Relaxed structures: I41/amd Mo2N(101) on R-3m B6As(10-11)

4 cells of Mo2N(101) on 3 of B6As(10-11), with [010] along [10-1-2]; the film is strained by +2.3% and +1.9% in the plane and −1.3% along its normal. The learned potential PET-MAD placed the film on the substrate, for up to three pairs of terminations. DFT then relaxed up to 6 Å on each side of the interface, with the rest of the substrate held and the rest of the film rigid, and the same atoms of each slab alone.

The interface (24 As, 144 B, 64 Mo and 32 N atoms), relaxed in r2SCAN+rVV10:
264
Lattice="7.0838 5.0061 0 -8.8486 5.0061 0 0 0 48" pbc="T T F"
As -4.587 4.26 7.251
As 0.724 4.26 7.251
As -2.814 9.266 7.251
B -1.94 2.381 8.114
B 3.371 2.381 8.114
B -0.167 7.388 8.114
B -6.838 6.424 8.197
B -1.527 6.423 8.197
B 3.784 6.423 8.197
B -3.493 3.082 8.528
B 1.818 3.082 8.528
B -5.332 5.69 8.529
B -0.021 5.69 8.529
B 5.289 5.69 8.529
B -1.72 8.088 8.528
B -0.822 1.944 9.398
B -1.983 3.584 9.398
B 3.328 3.584 9.398
B -4.359 6.951 9.398
B 0.951 6.951 9.398
B -0.21 8.59 9.398
B 0.895 1.801 9.482
B -6.852 5.248 9.483
B -1.541 5.248 9.483
B 3.769 5.248 9.483
B -2.643 6.807 9.482
B 2.668 6.807 9.482
B -3.434 3.042 10.297
B 1.877 3.042 10.297
B -5.353 5.763 10.297
B -0.042 5.763 10.297
B 5.268 5.763 10.297
B -1.661 8.048 10.297
B -1.876 2.43 10.758
B 3.435 2.43 10.758
B -0.103 7.436 10.758
B 1.99 1.407 10.982
B -1.548 6.413 10.982
B 3.763 6.413 10.982
As -4.414 4.388 11.384
As 0.897 4.388 11.384
As 6.207 4.388 11.384
As -0.882 3.13 12.341
As 4.429 3.13 12.341
As 0.891 8.136 12.341
B 1.575 1.113 12.702
B -1.962 6.119 12.702
B 3.348 6.119 12.702
B 0.111 0.078 12.955
B -3.427 5.085 12.955
B 1.884 5.084 12.955
B 0.074 1.746 13.413
B -7.178 4.493 13.413
B -1.868 4.493 13.413
B 3.443 4.493 13.413
B -3.464 6.752 13.413
B 1.847 6.752 13.413
B -3.735 2.276 14.203
B 1.575 2.276 14.203
B -6.177 5.731 14.203
B -0.866 5.731 14.203
B 4.444 5.731 14.203
B -1.962 7.282 14.203
B -0.89 0.533 14.352
B -3.332 3.989 14.352
B 1.979 3.989 14.352
B -4.428 5.54 14.352
B 0.883 5.54 14.352
B -1.559 8.995 14.352
B 0.111 1.772 15.142
B -7.142 4.519 15.142
B -1.831 4.519 15.142
B 3.48 4.519 15.142
B -3.427 6.778 15.142
B 1.884 6.778 15.142
B 1.67 1.18 15.6
B -1.868 6.186 15.6
B 3.443 6.186 15.6
B 0.206 0.145 15.853
B -3.332 5.152 15.853
B 1.979 5.151 15.853
As -0.875 3.135 16.214
As 4.436 3.135 16.214
As 0.898 8.141 16.214
As -2.655 1.877 17.188
As 2.656 1.877 17.188
As -0.882 6.883 17.188
B -3.735 4.867 17.548
B 1.575 4.866 17.548
B 6.886 4.866 17.548
B -5.2 3.832 17.802
B 0.111 3.831 17.802
B 5.422 3.831 17.802
B -3.641 3.24 18.26
B 1.67 3.24 18.26
B -5.237 5.499 18.26
B 0.074 5.499 18.26
B 5.385 5.499 18.26
B -1.868 8.246 18.26
B -0.198 1.023 19.05
B -2.639 4.478 19.05
B 2.671 4.478 19.05
B -3.735 6.029 19.05
B 1.575 6.029 19.05
B -0.866 9.484 19.05
B 0.206 2.736 19.198
B -6.201 4.287 19.198
B -0.89 4.287 19.198
B 4.42 4.287 19.198
B -3.332 7.742 19.198
B 1.979 7.742 19.198
B -3.604 3.266 19.988
B 1.707 3.266 19.988
B -5.2 5.525 19.988
B 0.111 5.525 19.988
B 5.422 5.525 19.988
B -1.831 8.272 19.988
B -3.641 4.934 20.446
B 1.67 4.933 20.446
B 6.981 4.933 20.446
B -5.105 3.898 20.7
B 0.206 3.898 20.7
B 5.517 3.898 20.7
As 2.657 1.882 21.016
As -2.645 1.884 21.062
As -0.863 6.893 21.066
As 0.897 0.633 22.038
As -2.628 5.616 22.023
As 2.644 5.639 22.023
B -5.511 3.585 22.415
B -0.22 3.598 22.43
B 5.104 3.643 22.381
B 3.655 2.601 22.548
B -1.667 2.548 22.668
B 0.084 7.59 22.686
B -3.616 7.02 23.012
B -0.107 1.96 23.146
B -6.998 4.272 23.133
B 3.584 4.254 23.081
B 1.648 6.958 23.132
B -1.721 4.225 23.165
B -5.045 6.414 23.838
B 2.58 3.057 23.892
B -4.399 3.151 23.927
B 0.849 3.226 23.915
B -5.443 4.716 23.87
B 5.071 4.742 23.932
B -2.675 8.254 23.933
B -2.678 2.969 24.05
B -0.223 4.754 23.993
B -1.577 1.431 24.061
B 0.183 6.472 24.069
B -0.913 8.131 24.076
B -3.648 6.984 24.717
B 3.541 4.206 24.83
B -0.082 2.013 24.882
B -1.692 4.205 24.901
B -6.86 4.324 24.888
B 1.705 6.96 24.857
B -5.3 7.457 25.223
B -3.716 8.627 25.319
B -5.363 3.611 25.375
B -1.666 2.537 25.53
B -0.11 3.669 25.471
B 0.186 7.704 25.483
As -2.672 5.688 25.824
As 2.584 5.622 26.164
As -6.635 6.197 26.214
Mo 0.006 1.906 27.08
Mo 4.057 3.784 27.169
Mo -4.043 4.034 27.211
Mo -0.653 6.469 27.22
Mo -6.577 3.948 27.587
Mo 1.052 4.123 27.748
Mo -2.565 1.558 27.79
Mo -3.212 6.589 28.08
N -7.972 5.515 28.644
Mo -6.232 6.759 28.768
Mo -2.556 9.409 28.85
N -3.473 3.084 28.879
Mo -1.655 4.205 28.946
N 0.057 5.552 28.856
Mo 1.825 6.806 28.926
N 4.387 3.105 28.984
N 1.6 3.319 29.743
N 0.723 8.422 29.671
Mo -4.629 4.62 29.792
Mo 3.296 4.676 29.846
N 5.099 5.838 29.754
Mo -1.024 7.156 29.783
Mo -0.129 2.048 29.875
N -2.758 5.825 29.855
Mo -7.448 4.833 30.723
Mo -2.983 2.346 30.767
Mo 0.572 4.841 30.759
Mo -3.915 7.316 30.757
Mo 2.305 2.337 31.544
Mo 5.887 4.874 31.529
Mo -2.066 4.862 31.569
Mo 1.455 7.364 31.553
N -2.293 1.363 32.491
N -6.718 3.866 32.491
N 1.249 3.866 32.491
N -3.176 6.369 32.491
Mo -0.566 2.679 32.558
Mo -4.991 5.182 32.558
Mo 2.975 5.182 32.558
Mo -1.449 7.685 32.558
Mo -3.401 2.843 33.439
Mo -7.825 5.346 33.439
Mo 0.141 5.346 33.439
Mo -4.283 7.849 33.439
N -1.674 4.16 33.508
N -6.098 6.663 33.508
N 1.868 6.663 33.508
N -2.556 9.166 33.508
Mo 1.677 3.173 34.454
Mo -2.747 5.676 34.454
Mo 5.219 5.676 34.454
Mo 0.795 8.179 34.454
Mo -0.904 3.172 35.244
Mo -5.329 5.675 35.244
Mo 2.638 5.675 35.244
Mo -1.787 8.178 35.244
N 2.404 2.195 36.209
N -2.02 4.699 36.209
N 5.946 4.698 36.209
N 1.522 7.201 36.209
Mo 0.624 0.995 36.258
Mo -3.8 3.498 36.258
Mo 4.166 3.498 36.258
Mo -0.259 6.001 36.258
N -0.501 2.469 37.16
Mo 1.299 3.73 37.191
N -4.925 4.972 37.16
N 3.041 4.972 37.16
Mo -3.125 6.233 37.191
Mo 4.841 6.233 37.191
N -1.383 7.475 37.16
Mo 0.417 8.736 37.191
Mo -1.526 3.987 38.137
Mo -5.95 6.49 38.137
Mo 2.016 6.49 38.137
Mo -2.408 8.993 38.137
Mo 0.204 1.545 39.021
Mo -4.221 4.048 39.021
Mo 3.745 4.048 39.021
Mo -0.679 6.551 39.021
Mo -2.653 1.819 39.821
Mo -7.077 4.322 39.821
Mo 0.889 4.322 39.821
Mo -3.535 6.825 39.821
N -0.844 3.006 39.963
N -5.268 5.509 39.963
N 2.698 5.509 39.963
N -1.727 8.012 39.963
Mo 2.522 2.007 40.626
Mo -1.902 4.511 40.626
Mo 6.064 4.51 40.626
Mo 1.64 7.013 40.626
N 0.743 0.759 40.845
N -3.681 3.262 40.845
N 4.285 3.262 40.845
N -0.139 5.765 40.845

The strained slab of I41/amd Mo2N(101) alone (64 Mo and 32 N atoms), relaxed in r2SCAN+rVV10:
96
Lattice="7.0838 5.0061 0 -8.8486 5.0061 0 0 0 26.88" pbc="T T F"
Mo -0.166 2.102 6.632
Mo -4.594 4.608 6.629
Mo 3.372 4.61 6.628
Mo -1.051 7.113 6.63
Mo -2.503 1.641 7.544
Mo -6.928 4.144 7.544
Mo 1.039 4.144 7.544
Mo -3.387 6.647 7.544
N 0.755 0.793 7.778
N -3.669 3.297 7.768
N 4.295 3.297 7.765
N -0.128 5.8 7.767
Mo -1.662 4.214 8.194
Mo -6.084 6.718 8.194
Mo 1.88 6.718 8.195
Mo -2.547 9.218 8.195
N 1.691 3.22 9.202
Mo -4.57 4.558 9.25
Mo 3.398 4.557 9.249
N -2.734 5.723 9.203
N 5.233 5.724 9.203
Mo -1.028 7.061 9.249
N 0.807 8.227 9.203
Mo -0.149 2.061 9.251
Mo -2.935 2.237 10.159
Mo -7.359 4.742 10.159
Mo 0.608 4.741 10.159
Mo -3.816 7.244 10.16
Mo 2.385 2.257 10.93
Mo -2.04 4.76 10.93
Mo 5.925 4.76 10.93
Mo 1.501 7.264 10.93
N -2.253 1.302 11.889
N -6.677 3.805 11.889
N 1.289 3.805 11.889
N -3.135 6.308 11.889
Mo -0.526 2.618 11.957
Mo -4.951 5.122 11.957
Mo 3.016 5.121 11.957
Mo -1.409 7.624 11.957
Mo -3.36 2.782 12.838
Mo -7.785 5.285 12.838
Mo 0.181 5.285 12.838
Mo -4.243 7.788 12.838
N -1.634 4.099 12.907
N -6.058 6.602 12.907
N 1.908 6.602 12.907
N -2.516 9.105 12.907
Mo 1.718 3.112 13.853
Mo -2.707 5.616 13.853
Mo 5.26 5.616 13.853
Mo 0.835 8.119 13.853
Mo -0.864 3.111 14.642
Mo -5.288 5.614 14.642
Mo 2.678 5.614 14.642
Mo -1.746 8.117 14.642
N 2.445 2.135 15.607
N -1.98 4.638 15.607
N 5.986 4.638 15.607
N 1.562 7.141 15.607
Mo 0.664 0.934 15.657
Mo -3.76 3.437 15.657
Mo 4.206 3.437 15.657
Mo -0.218 5.94 15.657
N -0.46 2.408 16.559
Mo 1.339 3.669 16.589
N -4.885 4.911 16.559
N 3.082 4.911 16.559
Mo -3.085 6.172 16.589
Mo 4.881 6.172 16.589
N -1.343 7.414 16.559
Mo 0.457 8.675 16.589
Mo -1.486 3.926 17.535
Mo -5.91 6.429 17.535
Mo 2.056 6.429 17.535
Mo -2.368 8.932 17.535
Mo 0.244 1.484 18.419
Mo -4.181 3.987 18.419
Mo 3.786 3.987 18.419
Mo -0.639 6.49 18.419
Mo -2.613 1.758 19.219
Mo -7.037 4.261 19.219
Mo 0.929 4.261 19.219
Mo -3.495 6.764 19.219
N -0.804 2.945 19.361
N -5.228 5.449 19.361
N 2.738 5.448 19.361
N -1.686 7.951 19.361
Mo 2.562 1.947 20.024
Mo -1.862 4.45 20.024
Mo 6.104 4.45 20.024
Mo 1.68 6.953 20.024
N 0.784 0.698 20.243
N -3.641 3.201 20.243
N 4.325 3.201 20.243
N -0.099 5.704 20.243

The interface (24 As, 144 B, 64 Mo and 32 N atoms), relaxed in r2SCAN+rVV10:
264
Lattice="7.0838 5.0061 0 -8.8486 5.0061 0 0 0 48" pbc="T T F"
As -4.587 4.26 7.158
As 0.724 4.26 7.158
As -2.814 9.266 7.158
B -1.94 2.381 8.022
B 3.371 2.381 8.022
B -0.167 7.388 8.022
B -6.838 6.424 8.105
B -1.527 6.423 8.105
B 3.784 6.423 8.105
B -3.493 3.082 8.436
B 1.818 3.082 8.436
B -5.332 5.69 8.437
B -0.021 5.69 8.437
B 5.289 5.69 8.437
B -1.72 8.088 8.436
B -0.822 1.944 9.306
B -1.983 3.584 9.305
B 3.328 3.584 9.305
B -4.359 6.951 9.306
B 0.951 6.951 9.306
B -0.21 8.59 9.305
B 0.895 1.801 9.389
B -6.852 5.248 9.391
B -1.541 5.248 9.391
B 3.769 5.248 9.391
B -2.643 6.807 9.389
B 2.668 6.807 9.389
B -3.434 3.042 10.204
B 1.877 3.042 10.204
B -5.353 5.763 10.204
B -0.042 5.763 10.204
B 5.268 5.763 10.204
B -1.661 8.048 10.204
B -1.876 2.43 10.665
B 3.435 2.43 10.665
B -0.103 7.436 10.665
B 1.99 1.407 10.889
B -1.548 6.413 10.889
B 3.763 6.413 10.889
As -4.414 4.388 11.291
As 0.897 4.388 11.291
As 6.207 4.388 11.291
As -0.882 3.13 12.249
As 4.429 3.13 12.249
As 0.891 8.136 12.249
B 1.575 1.113 12.609
B -1.962 6.119 12.609
B 3.348 6.119 12.609
B 0.111 0.078 12.862
B -3.427 5.085 12.862
B 1.884 5.084 12.862
B 0.074 1.746 13.32
B -7.178 4.493 13.32
B -1.868 4.493 13.32
B 3.443 4.493 13.32
B -3.464 6.752 13.32
B 1.847 6.752 13.32
B -3.735 2.276 14.111
B 1.575 2.276 14.111
B -6.177 5.731 14.111
B -0.866 5.731 14.111
B 4.444 5.731 14.111
B -1.962 7.282 14.111
B -0.89 0.533 14.259
B -3.332 3.989 14.259
B 1.979 3.989 14.259
B -4.428 5.54 14.259
B 0.883 5.54 14.259
B -1.559 8.995 14.259
B 0.111 1.772 15.049
B -7.142 4.519 15.049
B -1.831 4.519 15.049
B 3.48 4.519 15.049
B -3.427 6.778 15.049
B 1.884 6.778 15.049
B 1.67 1.18 15.507
B -1.868 6.186 15.507
B 3.443 6.186 15.507
B 0.206 0.145 15.761
B -3.332 5.152 15.761
B 1.979 5.151 15.761
As -0.875 3.135 16.121
As 4.436 3.135 16.121
As 0.898 8.141 16.121
As -2.655 1.877 17.095
As 2.656 1.877 17.095
As -0.882 6.883 17.095
B -3.735 4.867 17.456
B 1.575 4.866 17.456
B 6.886 4.866 17.456
B -5.2 3.832 17.709
B 0.111 3.831 17.709
B 5.422 3.831 17.709
B -3.641 3.24 18.167
B 1.67 3.24 18.167
B -5.237 5.499 18.167
B 0.074 5.499 18.167
B 5.385 5.499 18.167
B -1.868 8.246 18.167
B -0.198 1.023 18.957
B -2.639 4.478 18.957
B 2.671 4.478 18.957
B -3.735 6.029 18.957
B 1.575 6.029 18.957
B -0.866 9.484 18.957
B 0.206 2.736 19.106
B -6.201 4.287 19.106
B -0.89 4.287 19.106
B 4.42 4.287 19.106
B -3.332 7.742 19.106
B 1.979 7.742 19.106
B -3.604 3.266 19.896
B 1.707 3.266 19.896
B -5.2 5.525 19.896
B 0.111 5.525 19.896
B 5.422 5.525 19.896
B -1.831 8.272 19.896
B -3.641 4.934 20.354
B 1.67 4.933 20.354
B 6.981 4.933 20.354
B -5.105 3.898 20.607
B 0.206 3.898 20.607
B 5.517 3.898 20.607
As -6.188 6.884 20.933
As -2.646 1.893 20.971
As -0.87 6.885 20.969
As 0.89 0.633 21.94
As -2.651 5.622 21.936
As 2.654 5.641 21.934
B -5.501 3.589 22.339
B -0.227 3.644 22.336
B -3.727 8.609 22.276
B -5.186 7.584 22.477
B -1.688 2.592 22.581
B 0.108 7.568 22.571
B -0.108 2.006 23.006
B -7.006 4.241 23.017
B 3.623 4.248 22.95
B -3.638 6.98 22.974
B -1.743 4.264 23.075
B 1.663 6.96 23.065
B 2.624 3.053 23.828
B 0.882 3.272 23.812
B -5.487 4.746 23.834
B 5.125 4.755 23.786
B -2.662 8.228 23.791
B -1.562 1.447 23.945
B -4.431 3.196 23.889
B -0.238 4.789 23.877
B -5.104 6.462 23.852
B -0.931 8.05 23.94
B -2.694 3.014 23.986
B 0.162 6.481 23.972
B -0.039 2.014 24.71
B 3.647 4.245 24.658
B -6.974 4.275 24.731
B -3.653 7.02 24.706
B -1.696 4.253 24.819
B 1.661 6.992 24.809
B 3.641 2.594 25.211
B -3.662 8.67 25.185
B -5.48 3.645 25.303
B -0.171 3.642 25.256
B -1.538 2.609 25.354
B 0.126 7.678 25.375
As -7.561 5.907 25.704
As 2.751 5.433 25.953
As -2.922 5.944 26.238
Mo -2.61 8.963 27.148
Mo -1.551 4.085 27.175
Mo 1.607 7.253 27.212
N 0.414 0.463 27.308
Mo 2.803 2.149 27.293
N -3.551 3.156 27.345
N 0.036 5.626 27.315
N 4.356 3.353 27.443
Mo -1.151 7.073 28.032
Mo -4.593 4.754 28.054
Mo -0.242 2.158 28.163
Mo 3.257 4.831 28.246
Mo -7.196 4.687 28.853
Mo 0.638 4.744 28.901
Mo -2.914 2.395 29.036
Mo -3.84 7.344 29.102
N 0.484 1.193 29.885
Mo 2.245 2.425 29.901
N -4.03 3.903 29.911
Mo -2.109 4.909 29.911
Mo 5.876 4.905 29.934
N -0.435 6.253 29.89
Mo 1.382 7.438 29.898
N 3.95 3.881 30.021
N -6.773 3.991 30.828
N -2.315 1.415 30.916
Mo -0.621 2.772 30.866
N 1.213 3.953 30.933
Mo -5.117 5.371 30.863
N -3.197 6.41 30.895
Mo -1.523 7.814 30.854
Mo 2.861 5.365 30.965
Mo -3.404 2.965 31.763
Mo -7.874 5.464 31.815
Mo 0.088 5.464 31.793
Mo -4.27 7.959 31.784
Mo 1.91 2.995 32.629
Mo -2.515 5.498 32.629
Mo 5.452 5.498 32.629
Mo 1.027 8.001 32.629
N -2.713 2.005 33.576
Mo -0.987 3.321 33.644
N -7.138 4.508 33.576
N 0.829 4.508 33.576
Mo -5.411 5.824 33.644
Mo 2.555 5.824 33.644
N -3.596 7.011 33.576
Mo -1.869 8.328 33.644
Mo 0.604 0.982 34.525
Mo -3.821 3.485 34.525
Mo 4.146 3.485 34.525
Mo -0.279 5.988 34.525
N 2.33 2.299 34.593
N -2.094 4.802 34.593
N 5.872 4.802 34.593
N 1.448 7.305 34.593
Mo -2.284 1.312 35.539
Mo -6.709 3.816 35.539
Mo 1.257 3.815 35.539
Mo -3.167 6.318 35.539
Mo -1.357 3.84 36.342
Mo -5.782 6.343 36.342
Mo 2.184 6.343 36.342
Mo -2.24 8.846 36.342
Mo 0.257 1.511 37.215
Mo -4.167 4.014 37.215
Mo 3.799 4.014 37.215
Mo -0.625 6.517 37.215
N 1.955 2.859 37.278
N -2.47 5.362 37.278
N 5.497 5.362 37.278
N 1.072 7.865 37.278
N -0.838 3.02 38.23
N -5.263 5.523 38.23
N 2.704 5.523 38.23
N -1.721 8.027 38.23
Mo -2.661 1.872 38.36
Mo -7.086 4.375 38.36
Mo 0.881 4.375 38.36
Mo -3.544 6.878 38.36
Mo 2.482 2.092 39.236
Mo -1.942 4.595 39.236
Mo 6.024 4.595 39.236
Mo 1.6 7.098 39.236
Mo -0.186 2.129 39.961
Mo -4.61 4.632 39.961
Mo 3.356 4.632 39.961
Mo -1.068 7.135 39.961
Mo -3.099 2.49 40.725
Mo -7.523 4.993 40.725
Mo 0.443 4.993 40.725
Mo -3.981 7.496 40.725
N -1.204 3.553 40.923
N -5.629 6.056 40.923
N 2.337 6.056 40.923
N -2.087 8.559 40.923

The strained slab of I41/amd Mo2N(101) alone (64 Mo and 32 N atoms), relaxed in r2SCAN+rVV10:
96
Lattice="7.0838 5.0061 0 -8.8486 5.0061 0 0 0 26.88" pbc="T T F"
N 0.676 0.881 6.594
N -3.748 3.384 6.594
N 4.218 3.384 6.594
N -0.207 5.887 6.595
Mo 2.567 1.956 6.768
Mo -1.859 4.459 6.768
Mo 6.108 4.459 6.768
Mo 1.685 6.962 6.769
Mo -0.329 2.312 7.575
Mo -4.754 4.815 7.575
Mo 3.212 4.815 7.575
Mo -1.212 7.318 7.575
Mo -3.025 2.382 8.247
Mo -7.448 4.883 8.243
Mo 0.518 4.883 8.243
Mo -3.907 7.388 8.247
Mo 2.13 2.582 9.13
Mo -2.293 5.085 9.129
Mo 5.673 5.085 9.129
Mo 1.248 7.589 9.131
N 0.322 1.383 9.28
N -4.104 3.889 9.281
N 3.862 3.889 9.281
N -0.561 6.389 9.28
N -2.495 1.583 10.237
N -6.921 4.088 10.237
N 1.045 4.088 10.237
N -3.378 6.588 10.237
Mo -0.786 2.924 10.292
Mo -5.211 5.428 10.293
Mo 2.755 5.428 10.293
Mo -1.668 7.93 10.292
Mo 0.839 0.595 11.184
Mo -3.585 3.096 11.182
Mo 4.382 3.097 11.182
Mo -0.044 5.601 11.184
Mo 1.75 3.139 11.988
Mo -2.674 5.642 11.988
Mo 5.292 5.642 11.988
Mo 0.868 8.145 11.988
N -2.873 2.148 12.935
N -7.297 4.652 12.935
N 0.669 4.651 12.935
N -3.755 7.154 12.935
Mo -1.146 3.465 13.003
Mo -5.571 5.968 13.003
Mo 2.396 5.968 13.003
Mo -2.029 8.471 13.003
Mo 0.444 1.126 13.884
Mo -3.98 3.629 13.884
Mo 3.986 3.629 13.884
Mo -0.438 6.132 13.884
N 2.171 2.443 13.953
N -2.254 4.946 13.953
N 5.712 4.946 13.953
N 1.288 7.449 13.953
Mo -2.444 1.456 14.899
Mo -6.869 3.959 14.899
Mo 1.098 3.959 14.899
Mo -3.327 6.462 14.899
Mo -1.517 3.984 15.702
Mo -5.941 6.487 15.702
Mo 2.025 6.487 15.702
Mo -2.4 8.99 15.702
Mo 0.098 1.655 16.574
N 1.795 3.002 16.638
Mo -4.327 4.158 16.574
Mo 3.639 4.158 16.574
N -2.629 5.505 16.638
N 5.337 5.505 16.638
Mo -0.785 6.661 16.574
N 0.913 8.008 16.638
N -0.998 3.164 17.59
N -5.422 5.667 17.59
N 2.544 5.667 17.59
N -1.88 8.17 17.59
Mo -2.821 2.015 17.72
Mo -7.245 4.518 17.72
Mo 0.721 4.518 17.72
Mo -3.703 7.021 17.72
Mo 2.323 2.236 18.596
Mo -2.102 4.739 18.596
Mo 5.865 4.739 18.596
Mo 1.44 7.242 18.596
Mo -0.345 2.272 19.32
Mo -4.77 4.775 19.32
Mo 3.196 4.775 19.32
Mo -1.228 7.278 19.32
Mo -3.258 2.633 20.085
Mo -7.683 5.136 20.085
Mo 0.284 5.136 20.085
Mo -4.141 7.639 20.085
N -1.364 3.697 20.283
N -5.788 6.2 20.283
N 2.178 6.2 20.283
N -2.247 8.703 20.283
